Relaxed structures from a DFT study of these cases:
- MoO2Cl2 adsorbed on a full inhibitor layer of aniline (bound by aniline → aniline*; 0.9 per nm²) on amorphous Al2O3 with 7.2 F per nm²
- the reaction MoO2Cl2 → MoO2Cl* + Cl* at a full inhibitor layer of aniline (bound by aniline → aniline*; 0.9 per nm²) on amorphous Al2O3 with 7.2 F per nm²
- the reaction [C6H7N]* + MoO2Cl2 → [C6H7N]·MoO2Cl2 at a full inhibitor layer of aniline (bound by aniline → aniline*; 0.9 per nm²) on amorphous Al2O3 with 7.2 F per nm²

They can include metastable forms and reference structures, such as a clean host or a free molecule. Learned potentials proposed many of the starting structures, and made any amorphous part.

A molecule (C6Cl2H7MoNO2), relaxed in r2SCAN+rVV10:
19
C6Cl2H7MoNO2
N -0.05 -1.174 -0.876
C -0.334 0.155 -0.444
C -1.428 0.398 0.382
C -1.672 1.686 0.841
C -0.832 2.733 0.482
C 0.254 2.484 -0.348
C 0.506 1.201 -0.812
H 0.421 -1.177 -1.774
H -0.899 -1.722 -0.966
H -2.083 -0.417 0.664
H -2.526 1.868 1.48
H -1.026 3.735 0.841
H 0.911 3.294 -0.641
H 1.355 1.009 -1.458
Mo 1.414 -2.806 0.42
O 1.017 -3.757 -0.909
O 2.396 -3.778 1.379
Cl -0.351 -2.555 1.851
Cl 2.927 -1.177 -0.112
